Relaxed structures: ZnS/AlP0.9375Sb0.0625 on ZnS(110)

Each layer is strained to the substrate's lattice, and an alloy is one quasirandom cell.

A superlattice of the two layers (Al32P30S32Sb2Zn32), relaxed in r2SCAN:
128
Lattice="7.5957 0 0 0 10.742 0 0 0 31.0249" pbc="T T T"
Zn 0.003 0.009 0.832
Zn 3.795 0.009 0.832
S 5.697 3.969 0.925
Zn 0.014 5.361 0.882
Zn 3.783 5.361 0.882
S 1.899 9.338 0.914
S 1.899 3.97 0.981
S 5.697 9.337 0.997
S 3.801 1.231 2.837
S 7.593 1.231 2.837
Zn 1.899 2.56 2.847
Zn 5.697 2.577 2.826
Zn 1.899 7.956 2.829
S 3.799 6.618 2.853
S 7.595 6.618 2.853
Zn 5.697 7.955 2.887
S 1.899 3.92 4.737
S 5.697 3.923 4.728
Zn 0.002 5.266 4.743
Zn 3.796 5.266 4.743
S 1.899 9.297 4.732
Zn 0.002 10.643 4.742
Zn 3.796 10.643 4.742
S 5.697 9.305 4.764
S 0.001 1.239 6.649
S 3.797 1.239 6.649
Zn 1.899 2.583 6.641
Zn 5.697 2.584 6.638
S 0.001 6.606 6.65
S 3.797 6.606 6.65
Zn 5.697 7.948 6.649
Zn 1.899 7.954 6.639
S 1.899 3.923 8.545
S 5.697 3.922 8.548
S 1.899 9.293 8.548
S 5.697 9.296 8.544
Zn 0.001 5.267 8.555
Zn 3.797 5.267 8.555
Zn 0.001 10.64 8.555
Zn 3.797 10.64 8.555
Zn 1.899 2.584 10.447
Zn 5.697 7.948 10.437
S 0.001 1.239 10.465
S 3.797 1.239 10.465
Zn 5.697 2.585 10.457
S 0.001 6.605 10.466
S 3.797 6.605 10.466
Zn 1.899 7.955 10.457
S 1.899 3.92 12.349
S 5.697 9.302 12.319
S 5.697 3.923 12.363
Zn 0.002 5.263 12.373
Zn 3.796 5.263 12.373
S 1.899 9.295 12.362
Zn 0.001 10.636 12.37
Zn 3.797 10.636 12.37
S 3.802 1.272 14.276
S 7.592 1.272 14.276
Zn 1.899 2.662 14.322
S 3.8 6.659 14.265
S 7.594 6.659 14.265
Zn 5.697 8.069 14.29
Zn 5.697 2.689 14.353
Zn 1.899 8.065 14.353
P 1.899 4.07 16.144
P 5.697 9.452 16.136
Al 0.003 0.049 16.239
Al 3.795 0.049 16.239
P 5.697 4.078 16.206
Al 0.013 5.401 16.202
Al 3.785 5.401 16.202
P 1.899 9.448 16.216
Al 5.697 8.039 17.987
P 0.023 1.467 18.131
P 3.775 1.467 18.131
Al 1.899 2.855 18.134
P 0.032 6.743 18.128
P 3.766 6.743 18.128
Al 5.697 2.809 18.183
Al 1.899 8.168 18.178
Al 0.132 0.232 20.132
Al 3.666 0.232 20.132
P 1.899 4.111 20.142
Al 3.8 5.478 20.135
Al 7.593 5.478 20.135
Sb 5.697 9.457 20.118
P 5.697 4.107 20.156
P 1.899 9.472 20.156
P 0.019 1.459 22.136
P 3.779 1.459 22.136
Al 1.899 2.833 22.135
Al 5.697 2.804 22.126
P 0.028 6.755 22.132
P 3.769 6.755 22.132
Al 1.899 8.17 22.132
Al 5.697 8.056 22.256
Al 0.011 0.114 24.084
Al 3.787 0.114 24.084
P 1.899 4.102 24.096
P 5.697 4.108 24.098
Al 0.02 5.451 24.086
Al 3.778 5.451 24.086
P 1.899 9.478 24.099
P 5.697 9.491 24.101
P 0.019 1.46 26.031
P 3.779 1.46 26.031
P 0.028 6.756 26.039
P 3.77 6.756 26.039
Al 5.697 8.06 25.951
Al 1.899 2.833 26.058
Al 5.697 2.803 26.069
Al 1.899 8.171 26.068
Al 0.134 0.241 28.034
Al 3.664 0.241 28.034
P 5.697 4.108 28.045
Al 3.801 5.483 28.034
Al 7.593 5.483 28.034
P 1.899 4.113 28.055
P 1.899 9.473 28.052
Sb 5.697 9.467 28.093
P 0.025 1.446 30.036
P 3.773 1.446 30.036
Al 1.899 2.804 30.027
Al 5.697 2.753 29.979
P 0.031 6.713 30.04
P 3.766 6.713 30.04
Al 1.899 8.107 29.989
Al 5.697 7.982 30.176
